Relaxed structures: Pb2SnBr6

In Pb2SnBr6, one Sn atom in 4 was replaced by Ga or Ge. All runs used one cell of 36 atoms, in which the atoms and the lattice relaxed.

Pb2SnBr6 (R-3m), relaxed in rVV10:
{"group": "R-3m", "cell": {"a": 4.426, "c": 55.83}, "sites": [["Br", "6c", 0, 0, 0.08], ["Br", "6c", 0, 0, 0.1917], ["Br", "6c", 0, 0, 0.3036], ["Pb", "6c", 0, 0, 0.4442], ["Sn", "3a", 0, 0, 0]]}

Ga substituting for Sn in Pb2SnBr6 (R-3m), 1 in 4, spin-polarized, relaxed in rVV10:
36
Lattice="4.3955 -7.6153 0.0002 8.7929 0.0011 0.0011 4.3987 -2.5371 18.618" pbc="T T T"
Sn 4.391 -0.001 -0.001
Br 6.466 -6.418 1.58
Br 11.127 -6.411 1.576
Br 8.795 -2.4 1.578
Br 4.394 -2.541 1.655
Br 8.797 -7.591 4.416
Br 13.187 -7.617 4.443
Br 6.614 -3.818 4.42
Br 10.973 -3.821 4.419
Pb 2.202 -1.271 6.149
Pb 4.397 -5.076 6.155
Pb 8.794 -5.077 6.179
Pb 6.594 -1.27 6.158
Br 6.584 -6.357 7.899
Br 11.003 -6.353 7.903
Br 4.395 -2.54 7.894
Br 8.797 -2.523 7.899
Br 8.792 -7.631 10.706
Br 13.192 -7.62 10.711
Br 6.583 -3.801 10.703
Br 11.004 -3.798 10.707
Pb 8.793 -5.078 12.425
Pb 13.19 -5.081 12.448
Pb 10.993 -8.885 12.451
Pb 15.387 -8.884 12.457
Br 6.615 -6.333 14.189
Br 10.972 -6.334 14.187
Br 8.793 -2.563 14.188
Br 4.399 -2.545 14.163
Br 8.795 -7.763 17.024
Br 13.187 -7.618 16.95
Br 6.481 -3.729 17.031
Br 11.117 -3.734 17.032
Ga 8.791 -10.137 18.613
Sn 6.597 -6.344 18.605
Sn 10.999 -6.337 18.613

Ge substituting for Sn in Pb2SnBr6 (R-3m), 1 in 4, relaxed in rVV10:
36
Lattice="4.4056 -7.6381 -0.0008 8.8175 0.0036 -0.0003 4.407 -2.5431 18.6021" pbc="T T T"
Sn 8.8 -7.591 0.014
Sn 10.973 -3.828 0.013
Br 6.657 -6.3 1.619
Br 10.946 -6.322 1.63
Br 4.414 -2.554 1.635
Br 8.783 -2.62 1.619
Br 13.214 -7.632 4.425
Br 8.798 -7.637 4.454
Br 6.596 -3.81 4.462
Br 11.01 -3.804 4.454
Pb 4.394 -5.093 6.173
Pb 8.804 -5.086 6.178
Pb 2.188 -1.266 6.178
Pb 6.605 -1.263 6.173
Br 6.601 -6.356 7.911
Br 11.007 -6.357 7.913
Br 4.4 -2.543 7.897
Br 8.803 -2.543 7.911
Br 8.803 -7.658 10.715
Br 13.221 -7.635 10.702
Br 6.587 -3.804 10.714
Br 11.032 -3.797 10.715
Pb 11.021 -8.902 12.443
Pb 8.811 -5.088 12.421
Pb 13.219 -5.095 12.443
Pb 15.414 -8.901 12.454
Br 4.409 -2.547 14.113
Br 6.637 -6.337 14.189
Br 10.984 -6.343 14.192
Br 8.806 -2.581 14.189
Br 13.23 -7.644 16.917
Br 8.784 -7.918 17.019
Br 6.355 -3.67 17.033
Br 11.248 -3.648 17.019
Ge 17.606 -10.167 18.565
Sn 11.034 -6.374 18.586
